Relaxed structures from a DFT study of a free-standing (111) film of 8 cation layers cut from monoclinic (P21/c) Hf0.5Zr0.5O2; Hf and Zr in alternate planes, bare

They can include metastable forms, forms that only their symmetry keeps from distorting, and reference structures, such as a clean host or a free molecule. Many lattices were held, and may come from another functional. Learned potentials proposed many of the starting structures, and made any amorphous part.

A film (16 Hf, 64 O and 16 Zr atoms), relaxed in r2SCAN+rVV10:
96
Lattice="7.2949 0 0 -3.1298 6.7151 0 0 0 36" pbc="T T F"
O -1.101 6.09 7
O -0.309 1.208 7.327
O 1.775 5.385 7.285
O 3.482 2.088 7.531
Zr 1.66 1.058 7.945
Zr 5.232 0.656 8.005
Hf -0.107 4.856 8.227
Hf 3.196 4.102 8.293
O 1.278 3.234 8.626
O 5.26 4.124 8.645
O 0.162 6.64 9.145
O 3.117 5.94 9.291
O 5.533 1.632 9.787
O 1.121 0.961 10.011
O 3.285 3.38 10.21
O -0.141 4.416 10.41
Zr 5.293 3.413 10.736
Zr 1.368 2.936 10.853
Hf 6.546 0.236 11.021
Hf -0.469 6.491 11.137
O -2.365 5.515 11.463
O 1.519 6.551 11.645
O -0.452 2.213 11.87
O 2.392 1.513 12.136
O 1.877 3.971 12.565
O 4.692 3.247 12.822
O -0.396 5.59 13.065
O 3.483 6.692 13.244
Zr 1.583 5.704 13.618
Zr -2.31 5.217 13.687
Hf 2.833 2.551 13.846
Hf 6.237 2.055 13.918
O 4.331 1.1 14.286
O 0.92 2.173 14.456
O 3.122 4.501 14.712
O -1.346 3.772 14.981
O -1.82 6.269 15.389
O 0.971 5.546 15.676
O 6.31 1.149 15.86
O 2.884 2.275 16.064
Zr 0.982 1.289 16.434
Zr 4.393 0.811 16.517
Hf -0.887 4.843 16.674
Hf 2.518 4.354 16.755
O 0.612 3.394 17.118
O 4.494 4.481 17.29
O 2.531 0.09 17.541
O 2.232 6.077 17.812
O 4.892 1.861 18.209
O 0.381 1.132 18.498
O 2.595 3.451 18.691
O -0.831 4.577 18.893
Zr 0.678 3.109 19.346
Zr 4.562 3.594 19.261
Hf 5.819 0.425 19.501
Hf -1.199 6.659 19.582
O 4.19 5.696 19.946
O 3.906 0.067 20.121
O 6.106 2.391 20.362
O 1.649 1.67 20.633
O 1.176 4.167 21.042
O 3.956 3.437 21.328
O -1.128 5.76 21.526
O 5.872 0.157 21.725
Zr 0.841 5.892 22.101
Zr 4.25 5.404 22.178
Hf 2.099 2.736 22.332
Hf 5.498 2.245 22.396
O 3.591 1.28 22.764
O 0.188 2.348 22.92
O 2.387 4.689 23.219
O 5.243 3.966 23.459
O -2.566 6.424 23.893
O 0.232 5.722 24.17
O 5.568 1.385 24.334
O 2.142 2.456 24.552
Zr 0.249 1.46 24.881
Zr 3.668 1.003 24.994
Hf -1.584 5.004 25.17
Hf 1.785 4.528 25.284
O -0.084 3.557 25.615
O 3.804 4.552 25.788
O 1.795 0.257 26.026
O 1.598 6.314 26.216
O 3.992 1.994 26.733
O -0.375 1.3 26.893
O 1.833 3.841 27.333
O -1.513 4.741 27.406
Zr 3.882 3.847 27.747
Zr -0.087 3.09 27.837
Hf 1.272 0.154 28.043
Hf 4.994 0.571 27.982
O 3.59 5.908 28.491
O 3.229 0.009 28.65
O 5.314 2.531 28.751
O 0.955 1.864 29
